Relaxed point defects in Zr8C2N (C2/m)

Each is one defect in a periodic cell, named by the atoms that it adds and removes. Nearby atoms may have rearranged, and its site needn't be the most stable one. Unless it was free, the lattice is the bulk crystal's, which may come from another functional.

One N vacancy (C12N5Zr48), relaxed in r2SCAN:
65
Lattice="0.1426 0 -9.9399 -5.2255 -11.592 -0.0069 -20.9018 -23.184 -0.0275" pbc="T T T"
Zr -24.878 -33.128 -8.767
Zr -19.652 -24.833 -8.76
Zr -14.475 -20.927 -8.773
Zr -14.479 -17.712 -8.767
Zr -9.249 -13.849 -8.766
Zr -4.028 -5.472 -8.753
Zr -22.602 -30.886 -8.69
Zr -21.905 -27.061 -8.731
C -19.608 -27.046 -8.702
Zr -16.659 -23.184 -8.724
Zr -12.151 -15.482 -8.677
C -9.143 -11.592 -8.695
Zr -6.932 -11.592 -8.688
Zr -6.229 -7.715 -8.711
C -3.931 -7.73 -8.681
C -21.979 -27.039 -6.263
Zr -18.978 -23.184 -6.27
C -16.748 -23.184 -6.254
Zr -13.758 -19.326 -6.267
Zr -3.307 -3.858 -6.253
Zr -21.889 -29.297 -6.182
Zr -19.687 -27.043 -6.223
Zr -16.66 -20.929 -6.181
Zr -11.438 -17.071 -6.168
Zr -11.434 -13.847 -6.174
Zr -9.227 -11.592 -6.222
Zr -6.203 -9.987 -6.194
C -6.303 -7.737 -6.242
Zr -4.011 -7.733 -6.202
Zr -0.978 -1.605 -6.187
N -15.605 -19.32 -4.991
N -10.38 -15.456 -4.984
N 0.071 0 -4.97
Zr -25.007 -33.171 -3.788
Zr -21.974 -27.043 -3.772
Zr -19.782 -24.789 -3.781
Zr -16.758 -23.184 -3.753
Zr -14.55 -20.929 -3.8
Zr -14.546 -17.705 -3.806
Zr -9.325 -13.847 -3.793
Zr -6.298 -7.733 -3.752
Zr -4.095 -5.479 -3.792
Zr -22.677 -30.918 -3.721
C -19.682 -27.039 -3.732
Zr -12.227 -15.45 -3.707
C -9.236 -11.592 -3.72
Zr -7.007 -11.592 -3.705
C -4.006 -7.737 -3.711
Zr -19.756 -27.061 -1.264
C -22.053 -27.046 -1.293
Zr -19.052 -23.184 -1.286
C -16.842 -23.184 -1.279
Zr -13.834 -19.294 -1.298
Zr -9.325 -11.592 -1.25
C -6.377 -7.73 -1.273
Zr -3.383 -3.89 -1.284
Zr -21.957 -29.304 -1.221
Zr -16.735 -20.927 -1.209
Zr -11.506 -17.064 -1.207
Zr -11.51 -13.849 -1.202
Zr -6.333 -9.944 -1.214
Zr -4.08 -7.715 -1.243
Zr -1.107 -1.648 -1.207
N -15.676 -19.321 -0.021
N -10.451 -15.455 -0.014
